Relaxed structures from a DFT study of randomly placed Cl atoms on Cu sites in Cu (Fm-3m); 2.9 per 100 lattice sites

They can include metastable forms, forms that only their symmetry keeps from distorting, and reference structures, such as a clean host or a free molecule. Many lattices were held, and may come from another functional. Learned potentials proposed many of the starting structures, and made any amorphous part.

A periodic cell (6 Cl and 202 Cu atoms), relaxed in PBEsol with the lattice free:
208
Lattice="3.5968 -8.9748 8.9387 3.612 -7.1956 -10.7482 12.5831 5.3766 -0.006" pbc="T T T"
Cu 5.328 -7.116 -8.929
Cu 10.877 -5.379 -8.919
Cu 7.194 -5.348 -8.894
Cu 9.031 -3.517 -8.889
Cu 12.583 -3.531 -8.921
Cu 16.135 -3.531 -8.876
Cu 14.368 -1.75 -8.936
Cu 9.046 -9.018 -7.158
Cu 7.231 -7.19 -7.168
Cu 5.43 -5.399 -7.187
Cu 9.035 -5.404 -7.187
Cu 7.238 -3.586 -7.179
Cu 5.367 -8.984 -7.124
Cu 3.578 -7.172 -7.131
Cu 10.831 -7.223 -7.136
Cu 12.563 -5.403 -7.082
Cu 16.236 -5.417 -7.096
Cu 10.827 -3.588 -7.147
Cu 14.359 -3.546 -7.088
Cu 12.601 -1.768 -7.144
Cu 14.383 0.021 -7.148
Cu 5.475 -3.629 -5.463
Cu 7.271 -1.82 -5.462
Cu 5.425 -10.786 -5.375
Cu 8.997 -10.788 -5.396
Cu 7.217 -9 -5.402
Cu 10.816 -9.021 -5.368
Cu 5.434 -7.203 -5.394
Cu 9.017 -7.229 -5.399
Cu 12.599 -7.222 -5.357
Cu 16.19 -7.206 -5.369
Cu 3.67 -5.413 -5.445
Cu 7.244 -5.424 -5.411
Cu 10.792 -5.422 -5.372
Cu 9.028 -3.621 -5.414
Cu 12.594 -3.601 -5.351
Cu 16.176 -3.61 -5.367
Cu 10.81 -1.801 -5.385
Cu 14.378 -1.792 -5.353
Cu 12.552 0.009 -5.397
Cu 14.392 -5.415 -5.348
Cu 3.797 -3.593 -3.748
Cu 5.525 -1.861 -3.745
Cu 7.291 -0.067 -3.711
Cu 8.988 -12.546 -3.589
Cu 7.214 -10.778 -3.591
Cu 10.784 -10.772 -3.585
Cu 14.41 -10.77 -3.586
Cu 5.433 -9.009 -3.6
Cu 9.008 -9.006 -3.595
Cu 12.602 -8.999 -3.581
Cu 16.191 -8.96 -3.585
Cu 3.662 -7.253 -3.606
Cu 7.232 -7.228 -3.61
Cu 10.8 -7.223 -3.595
Cu 14.391 -7.198 -3.582
Cu 17.99 -7.173 -3.598
Cu 5.462 -5.446 -3.618
Cu 9.008 -5.441 -3.616
Cu 12.59 -5.42 -3.59
Cu 16.196 -5.401 -3.593
Cu 7.247 -3.655 -3.645
Cu 10.783 -3.648 -3.61
Cu 14.384 -3.605 -3.588
Cu 9.027 -1.848 -3.636
Cu 12.54 -1.84 -3.587
Cu 10.781 -0.014 -3.608
Cu 12.49 1.847 -3.598
Cl 14.541 0.303 -3.415
Cu 5.527 -0.205 -2.063
Cl 3.26 -2.163 -1.858
Cu 7.289 -1.881 -1.858
Cu 8.948 -14.311 -1.778
Cu 7.191 -12.534 -1.79
Cu 10.774 -12.527 -1.775
Cu 5.406 -10.761 -1.797
Cu 8.997 -10.762 -1.786
Cu 12.604 -10.763 -1.787
Cu 16.209 -10.731 -1.8
Cu 19.725 -10.714 -1.792
Cu 7.216 -8.993 -1.8
Cu 10.802 -8.989 -1.795
Cu 14.402 -8.971 -1.798
Cu 17.976 -8.934 -1.795
Cu 5.442 -7.234 -1.814
Cu 9.013 -7.211 -1.81
Cu 12.599 -7.201 -1.804
Cu 16.19 -7.167 -1.808
Cu 3.688 -5.505 -1.768
Cu 7.237 -5.449 -1.822
Cu 10.803 -5.434 -1.814
Cu 14.387 -5.397 -1.813
Cu 5.5 -3.669 -1.835
Cu 9.016 -3.672 -1.825
Cu 12.575 -3.629 -1.818
Cu 16.19 -3.607 -1.809
Cu 10.763 -1.886 -1.824
Cu 14.363 -1.87 -1.78
Cu 9.036 -0.06 -1.835
Cu 10.755 1.787 -1.797
Cu 12.467 3.638 -1.805
Cu 14.452 -12.474 -1.73
Cu 12.447 -0.085 -1.736
Cu 14.088 1.742 -1.599
Cl 4.082 0.226 -0.371
Cu 7.183 -14.319 0.008
Cu 9.003 -12.541 0.005
Cu 7.206 -10.76 0.003
Cu 10.807 -10.747 0.002
Cu 14.416 -10.713 0.011
Cu 5.409 -8.979 -0.01
Cu 9.01 -8.973 -0.011
Cu 12.6 -8.967 -0.013
Cu 16.192 -8.936 -0.011
Cu 3.602 -7.219 -0.004
Cu 7.215 -7.207 -0.013
Cu 10.804 -7.19 -0.017
Cu 14.392 -7.167 -0.023
Cu 17.99 -7.163 -0.01
Cu 5.44 -5.442 -0.011
Cu 9.008 -5.433 -0.011
Cu 12.591 -5.393 -0.026
Cu 16.186 -5.385 -0.022
Cu 3.641 -3.771 -0.013
Cu 7.241 -3.676 -0.019
Cu 10.778 -3.647 -0.02
Cu 14.379 -3.619 -0.013
Cu 5.608 -1.896 -0.036
Cu 8.989 -1.879 -0.009
Cu 12.554 -1.866 -0.009
Cu 1.495 -1.777 0.044
Cu 7.301 -0.067 0.034
Cu 10.698 -0.123 -0.027
Cu 14.351 -0.093 0.025
Cu 9.01 1.81 -0.006
Cu 10.746 3.677 -0.021
Cu 12.434 1.732 0.067
Cu 5.43 1.992 0.204
Cl 3.37 -1.849 1.516
Cu 7.208 -12.551 1.779
Cu 9.016 -10.759 1.77
Cu 5.396 -10.744 1.764
Cu 12.639 -10.746 1.771
Cu 7.214 -8.968 1.772
Cu 10.812 -8.963 1.771
Cu 14.397 -8.951 1.76
Cu 5.405 -7.201 1.779
Cu 9.016 -7.192 1.783
Cu 12.603 -7.17 1.756
Cu 16.187 -7.164 1.767
Cu 3.599 -5.438 1.794
Cu 7.222 -5.433 1.781
Cu 10.801 -5.4 1.772
Cu 14.383 -5.379 1.766
Cu 1.718 -3.679 1.787
Cu 5.459 -3.665 1.781
Cu 8.995 -3.641 1.788
Cu 12.575 -3.619 1.779
Cu 16.179 -3.597 1.766
Cu 7.219 -1.852 1.817
Cu 10.766 -1.865 1.792
Cu 14.383 -1.856 1.788
Cu 8.954 -0.077 1.826
Cu 12.597 -0.144 1.804
Cu 5.523 0.016 1.851
Cl 10.863 1.703 1.895
Cu 5.395 -12.497 3.515
Cu 7.207 -10.748 3.525
Cu 5.386 -8.961 3.541
Cu 12.627 -8.962 3.527
Cu 7.188 -7.166 3.545
Cu 14.392 -7.165 3.536
Cu 16.158 -5.37 3.545
Cu 9.016 -8.974 3.554
Cu 3.589 -7.184 3.568
Cu 10.817 -7.169 3.552
Cu 5.386 -5.392 3.562
Cu 9.005 -5.389 3.569
Cu 12.589 -5.382 3.558
Cu 3.599 -3.626 3.587
Cu 7.197 -3.62 3.576
Cu 10.789 -3.605 3.573
Cu 14.371 -3.593 3.562
Cu 8.995 -1.84 3.597
Cu 12.574 -1.832 3.594
Cu 14.378 -0.026 3.573
Cu 10.77 -0.089 3.653
Cu 5.306 -10.687 5.296
Cu 7.177 -8.939 5.276
Cu 5.369 -7.17 5.335
Cu 8.958 -7.171 5.278
Cu 12.625 -7.177 5.315
Cu 7.181 -5.37 5.346
Cu 14.349 -5.359 5.346
Cu 10.807 -5.347 5.331
Cu 16.135 -3.563 5.336
Cu 3.592 -5.385 5.363
Cu 8.993 -3.598 5.368
Cu 12.582 -3.583 5.367
Cu 10.787 -1.819 5.394
Cu 14.371 -1.777 5.355
Cu 5.267 -8.892 7.138
Cu 7.111 -7.09 7.074
Cu 14.362 -3.511 7.138
Cl 10.492 -7.2 7.237
Cu 3.572 -7.121 7.158
Cu 8.932 -5.298 7.164
Cu 12.626 -5.336 7.152

A periodic cell (6 Cl and 202 Cu atoms), relaxed in PBEsol with the lattice free:
208
Lattice="3.5719 -7.172 -10.7545 -10.778 3.572 -7.1811 7.1756 10.7416 -3.5633" pbc="T T T"
Cu -0.042 7.137 -21.478
Cu -3.624 1.766 -19.689
Cu -1.866 3.58 -19.695
Cu -0.049 5.35 -19.687
Cu -5.432 -1.804 -17.904
Cu -3.634 -0.025 -17.899
Cu -1.861 1.771 -17.888
Cu -3.633 3.562 -17.915
Cu -0.054 3.562 -17.895
Cu -1.845 5.346 -17.916
Cu 1.744 5.351 -17.891
Cu 5.366 5.353 -17.887
Cu -0.055 7.136 -17.932
Cu -1.862 7.136 -16.164
Cu 1.751 7.129 -16.166
Cu -0.084 8.934 -16.183
Cu -5.428 -3.602 -16.12
Cu -7.219 -1.813 -16.14
Cu -3.628 -1.808 -16.115
Cu -5.425 -0.017 -16.133
Cu -1.843 -0.015 -16.105
Cu 1.784 -0.005 -16.072
Cu -3.633 1.773 -16.131
Cu -0.033 1.777 -16.106
Cu 3.587 1.775 -16.097
Cu -1.843 3.56 -16.129
Cu 1.774 3.562 -16.123
Cu 5.378 3.562 -16.11
Cu -0.049 5.349 -16.139
Cu 3.573 5.339 -16.133
Cu -3.636 5.351 -16.143
Cu 1.648 8.926 -14.488
Cu -3.62 -3.614 -14.352
Cu -5.429 -1.806 -14.358
Cu -7.242 -0.009 -14.39
Cu -5.427 1.782 -14.368
Cu -3.634 3.569 -14.367
Cu -1.843 5.333 -14.366
Cu 1.763 5.312 -14.388
Cu -3.636 7.134 -14.365
Cu -0.111 7.127 -14.406
Cu 3.664 7.128 -14.433
Cu -1.843 8.931 -14.363
Cu -0.013 -3.589 -14.317
Cu -1.816 -1.783 -14.32
Cu 1.793 -1.792 -14.31
Cu -3.626 -0.007 -14.348
Cu -0.008 0.001 -14.332
Cu 3.597 -0.002 -14.314
Cu -1.827 1.778 -14.346
Cu 1.788 1.789 -14.33
Cu 5.381 1.781 -14.321
Cu -0.025 3.565 -14.349
Cu 3.588 3.57 -14.339
Cu 7.168 3.562 -14.328
Cu 5.392 5.345 -14.335
Cu -5.475 0.003 -12.65
Cl 2.031 7.262 -12.717
Cu -1.786 -3.59 -12.572
Cu -3.611 -1.833 -12.622
Cu -0.001 -1.787 -12.556
Cu -1.792 0 -12.578
Cu 1.796 0.002 -12.553
Cu -7.223 1.765 -12.585
Cu -3.625 1.803 -12.598
Cu -0.004 1.789 -12.566
Cu -1.831 3.549 -12.583
Cu -5.426 3.563 -12.582
Cu 1.795 3.572 -12.562
Cu -3.641 5.344 -12.582
Cu -0.047 5.324 -12.575
Cu -5.447 7.134 -12.584
Cu -1.823 7.083 -12.606
Cu -3.699 8.933 -12.629
Cu -0.075 8.946 -12.577
Cu -1.839 10.776 -12.572
Cu -0.017 -5.391 -12.536
Cu 1.785 -3.586 -12.535
Cu 3.587 -1.781 -12.521
Cu 5.377 -0.009 -12.527
Cu 3.591 1.787 -12.549
Cu 7.157 1.785 -12.527
Cu 5.391 3.561 -12.545
Cu 8.942 3.563 -12.532
Cu 3.643 5.304 -12.544
Cu 7.169 5.352 -12.543
Cu 5.422 7.143 -12.546
Cu 0.006 -3.603 -10.78
Cu -1.749 -1.817 -10.784
Cu 1.786 -1.791 -10.768
Cu -7.255 -0.003 -10.793
Cu 0.002 0.006 -10.782
Cu 3.581 -0.001 -10.761
Cu -9.017 1.791 -10.783
Cu -5.478 1.838 -10.801
Cu -1.746 1.829 -10.796
Cu 1.801 1.785 -10.779
Cu 5.372 1.781 -10.756
Cu -7.225 3.579 -10.764
Cu -3.611 3.584 -10.79
Cu 0.023 3.591 -10.786
Cu 3.596 3.571 -10.763
Cu 7.154 3.567 -10.754
Cu -5.442 5.346 -10.776
Cu -1.81 5.321 -10.817
Cu 5.395 5.361 -10.75
Cu 8.933 5.358 -10.759
Cu -3.738 7.064 -10.807
Cu 0.065 7.096 -10.796
Cl -2.119 8.864 -10.785
Cu 1.78 -5.387 -10.748
Cu 3.571 -3.589 -10.746
Cu 5.364 -1.801 -10.737
Cu 1.831 5.329 -10.736
Cu 3.661 7.141 -10.68
Cu 7.178 7.149 -10.747
Cu -5.447 8.936 -10.747
Cu 1.776 8.979 -10.68
Cu -0.073 10.698 -10.699
Cu -3.68 10.793 -10.725
Cu -1.825 12.527 -10.714
Cl -3.829 -0.083 -10.557
Cu 1.77 -3.588 -8.983
Cu 0.002 -1.804 -8.996
Cu 3.568 -1.793 -8.976
Cu 1.793 -0.007 -8.992
Cu 5.356 -0.013 -8.968
Cu -7.277 1.786 -8.999
Cu 0.02 1.8 -8.993
Cu 3.597 1.779 -8.991
Cu -3.511 1.866 -9.009
Cu -5.435 3.604 -9.016
Cu -1.766 3.585 -8.977
Cu 1.815 3.555 -8.971
Cu 5.372 3.57 -8.972
Cu -3.662 5.318 -8.979
Cu 0.077 5.333 -8.996
Cu 3.597 5.36 -8.957
Cu 7.159 5.359 -8.96
Cu 1.815 7.151 -8.952
Cu 8.936 7.153 -8.966
Cu -3.463 -1.783 -8.862
Cu -5.542 -0.049 -8.911
Cu -1.706 0.025 -8.934
Cu -9.005 3.576 -8.944
Cu -7.199 5.359 -8.93
Cu -5.427 7.145 -8.946
Cu 5.403 7.151 -8.932
Cu 3.597 8.934 -8.929
Cu -3.729 8.993 -8.883
Cu 0.076 8.968 -8.891
Cu 1.801 10.723 -8.876
Cu -1.822 10.764 -8.887
Cu -0.054 12.513 -8.898
Cl -1.757 7.008 -8.654
Cu 1.777 -1.8 -7.195
Cu 0.036 -0.046 -7.206
Cu 3.567 -0.014 -7.186
Cu -1.808 1.8 -7.193
Cu 1.851 1.777 -7.235
Cu 5.352 1.772 -7.184
Cl -5.245 1.865 -7.222
Cu 0.039 3.635 -7.213
Cu 3.584 3.571 -7.185
Cu 1.825 5.371 -7.154
Cu 5.359 5.361 -7.183
Cu 3.602 7.16 -7.156
Cu 7.169 7.158 -7.157
Cu -1.741 -1.801 -7.148
Cu -3.521 -0.043 -7.119
Cu -7.246 3.606 -7.144
Cu -3.529 3.657 -7.138
Cu -1.752 5.31 -7.056
Cu -5.408 5.368 -7.148
Cu -3.674 7.164 -7.094
Cu 0.098 7.163 -7.069
Cu 1.829 8.937 -7.113
Cu 5.39 8.945 -7.142
Cu -1.805 8.992 -7.094
Cu 0.004 10.727 -7.141
Cu 3.599 10.73 -7.133
Cu 0.002 -1.796 -5.375
Cu 1.828 -0.046 -5.379
Cu 3.576 1.776 -5.383
Cl 0.051 1.871 -5.421
Cu 1.866 3.633 -5.358
Cu 3.604 5.379 -5.364
Cu 5.367 7.164 -5.359
Cu -1.8 -0.037 -5.345
Cu -3.53 1.785 -5.299
Cu -5.397 3.621 -5.306
Cu -1.821 3.618 -5.315
Cu -3.605 5.39 -5.335
Cu 0.034 5.382 -5.321
Cu 1.838 7.156 -5.333
Cu 7.163 8.94 -5.334
Cu 3.605 8.95 -5.348
Cu 5.388 10.738 -5.341
Cu 3.581 3.569 -3.561
Cu 3.589 7.166 -3.552
Cu 5.367 8.963 -3.558
Cu 0 -0.037 -3.524
Cu -1.808 1.79 -3.505
Cu 1.83 1.79 -3.516
Cu 0.019 3.627 -3.498
Cu 1.818 5.373 -3.548
Cu 0.004 1.789 -1.758
Cu 1.804 3.58 -1.757

A periodic cell (6 Cl and 202 Cu atoms), relaxed in PBEsol with the lattice free:
208
Lattice="0.0002 7.1611 10.7248 -0.0096 -10.7165 7.133 14.4379 0.0089 -0.0056" pbc="T T T"
Cu 14.425 -1.778 1.607
Cu 10.756 -1.777 1.716
Cu 1.771 0.124 1.72
Cu 12.624 0.064 1.726
Cu 7.223 -1.771 1.777
Cu 9.012 0.014 1.785
Cu 5.482 0.069 1.771
Cl 3.605 -1.663 1.962
Cl 12.516 -1.77 3.503
Cu 1.894 -5.345 3.565
Cu 12.516 -5.309 3.631
Cu 14.402 -3.789 3.557
Cu 3.695 -3.623 3.605
Cu 7.226 -3.565 3.563
Cu 10.733 -3.605 3.571
Cl 1.243 -1.852 3.625
Cu 5.484 -1.773 3.626
Cu 9 -1.769 3.572
Cu 7.226 0.018 3.577
Cu 3.662 0.102 3.648
Cu 10.766 0.069 3.583
Cu 14.426 0.18 3.585
Cu 1.838 1.813 3.591
Cu 5.461 1.807 3.586
Cu 9.011 1.808 3.583
Cu 12.587 1.814 3.584
Cu 5.441 -7.141 5.347
Cu 7.225 -5.356 5.346
Cu 1.845 -7.066 5.424
Cu 8.99 -7.146 5.363
Cu 12.561 -7.135 5.385
Cu 3.657 -5.351 5.36
Cu 10.772 -5.349 5.376
Cu 1.852 -3.602 5.418
Cu 5.448 -3.561 5.37
Cu 8.997 -3.558 5.362
Cu 12.594 -3.581 5.444
Cu 3.666 -1.773 5.412
Cu 7.233 -1.766 5.374
Cu 10.76 -1.77 5.424
Cu 5.439 0.024 5.378
Cu 9.014 0.019 5.366
Cu 1.831 0.058 5.426
Cu 12.619 0.071 5.431
Cu -0.001 1.814 5.407
Cu 3.627 1.813 5.39
Cu 7.231 1.801 5.371
Cu 10.814 1.811 5.377
Cu 1.816 3.554 5.429
Cu 5.438 3.583 5.374
Cu 9.016 3.584 5.366
Cu 12.614 3.595 5.375
Cu 14.42 -5.291 5.469
Cu 14.397 -1.764 5.549
Cu 1.814 -8.913 7.083
Cu 5.439 -8.918 7.133
Cu 9.001 -8.93 7.134
Cu 12.582 -8.911 7.125
Cu 3.647 -7.137 7.131
Cu 7.218 -7.143 7.138
Cu 10.775 -7.145 7.147
Cu 14.415 -7.142 7.116
Cu 5.455 -5.357 7.126
Cu 8.993 -5.353 7.143
Cu 3.65 -3.566 7.145
Cu 7.223 -3.567 7.144
Cu 3.642 0.015 7.147
Cu 7.227 0.023 7.145
Cu 7.233 3.585 7.15
Cu 12.563 -5.368 7.151
Cu 1.834 -5.349 7.167
Cu -0.003 -3.565 7.2
Cu 10.781 -3.564 7.159
Cu 1.848 -1.765 7.169
Cu 5.455 -1.771 7.159
Cu 8.997 -1.772 7.163
Cu 12.588 -1.765 7.192
Cu -0.001 0.031 7.187
Cu 10.805 0.024 7.155
Cu 1.815 1.81 7.185
Cu 5.442 1.807 7.154
Cu 9.02 1.804 7.154
Cu 12.616 1.823 7.168
Cu -0.002 3.592 7.167
Cu 3.634 3.586 7.154
Cu 10.809 3.59 7.151
Cu 1.809 -7.207 8.849
Cu 14.359 -5.38 8.844
Cu 3.632 -8.905 8.918
Cu 7.233 -8.908 8.926
Cu 10.798 -8.921 8.918
Cu 14.404 -8.891 8.894
Cu 5.434 -7.138 8.922
Cu 9.002 -7.141 8.929
Cu 12.589 -7.147 8.908
Cu 3.693 -5.355 8.881
Cu 7.224 -5.356 8.931
Cu 10.781 -5.361 8.923
Cu 5.445 -3.568 8.922
Cu 9.002 -3.568 8.932
Cu 12.586 -3.59 8.909
Cu 1.842 -3.531 8.881
Cu 0.005 -1.781 8.929
Cu 3.657 -1.777 8.92
Cu 7.231 -1.775 8.934
Cu 10.792 -1.772 8.927
Cu 1.845 0.012 8.909
Cu 5.441 0.018 8.92
Cu 8.999 0.021 8.921
Cu 12.611 0.023 8.931
Cu 3.644 1.791 8.904
Cu 7.227 1.808 8.933
Cu 10.809 1.807 8.926
Cu 14.432 1.818 8.918
Cu 1.823 3.59 8.926
Cu 5.435 3.595 8.925
Cu 9.016 3.591 8.931
Cu 12.614 3.607 8.912
Cu 3.633 5.38 8.917
Cu 7.237 5.382 8.923
Cu 10.807 5.375 8.931
Cu 14.429 5.38 8.919
Cl 1.754 -5.47 10.613
Cu 14.384 -3.596 10.617
Cu 12.581 -1.819 10.624
Cu 0.059 0.009 10.622
Cu 3.681 -7.17 10.72
Cu 14.36 -7.191 10.715
Cu 7.224 -7.13 10.718
Cu 10.796 -7.136 10.71
Cu 5.44 -5.35 10.714
Cu 9.007 -5.353 10.711
Cu 12.589 -5.374 10.693
Cu 7.224 -3.563 10.715
Cu 10.796 -3.578 10.706
Cu 3.688 -3.532 10.7
Cu 1.854 -1.79 10.668
Cu 5.462 -1.763 10.699
Cu 9.012 -1.772 10.71
Cu 3.655 0.009 10.684
Cu 7.223 0.021 10.712
Cu 10.78 0.022 10.681
Cu 1.838 1.79 10.656
Cu 5.437 1.804 10.699
Cu 9.014 1.807 10.709
Cu 12.608 1.821 10.654
Cu 3.641 3.557 10.655
Cu 7.229 3.598 10.709
Cu 10.809 3.587 10.704
Cu 14.426 3.586 10.668
Cu 1.808 5.367 10.655
Cu 5.455 5.381 10.677
Cu 9.009 5.382 10.703
Cu 12.599 5.383 10.679
Cu 0.023 -1.961 12.329
Cu 1.882 0.072 12.41
Cu 0.035 1.813 12.431
Cu 1.813 3.493 12.412
Cu 12.61 3.528 12.44
Cu 3.677 -5.353 12.546
Cu 10.796 -5.358 12.492
Cu 7.219 -5.348 12.497
Cu 14.377 -5.349 12.534
Cu 1.861 -3.616 12.47
Cu 5.432 -3.562 12.5
Cu 8.998 -3.577 12.494
Cu 12.589 -3.598 12.476
Cu 3.672 -1.78 12.454
Cu 7.225 -1.777 12.496
Cu 10.764 -1.813 12.478
Cu 5.434 0.01 12.489
Cu 9.018 0.011 12.488
Cu 3.659 1.809 12.48
Cu 7.234 1.791 12.489
Cu 10.774 1.821 12.488
Cu 5.479 3.555 12.483
Cu 8.996 3.605 12.494
Cl 12.926 -0.162 12.64
Cl 1.518 -1.539 14.178
Cu 5.453 -5.351 14.293
Cu 1.812 -5.336 14.293
Cu 9.01 -5.345 14.282
Cu 12.584 -5.348 14.292
Cu 3.645 -3.574 14.277
Cu 7.223 -3.555 14.279
Cu 10.794 -3.572 14.273
Cu 14.385 -3.614 14.281
Cu 5.432 -1.777 14.279
Cu 9.011 -1.777 14.277
Cu 12.556 -1.83 14.334
Cu 3.696 0.046 14.281
Cu 7.226 0.007 14.277
Cu 10.747 0.02 14.321
Cu 5.465 1.803 14.281
Cu 8.995 1.796 14.283
Cu 14.414 0.258 14.466
Cu 1.807 -3.57 16.076
Cu 9.008 -3.552 16.063
Cu 12.598 -3.558 16.064
Cu 5.422 -3.548 16.057
Cu 7.221 -1.767 16.064
Cu 10.782 -1.77 16.078
Cu 14.361 -1.755 16.111
Cu 3.661 -1.745 16.069
Cu 3.622 -3.496 17.79
Cu 7.218 -3.549 17.846
Cu 10.798 -3.546 17.845
Cu 14.423 -3.527 17.817
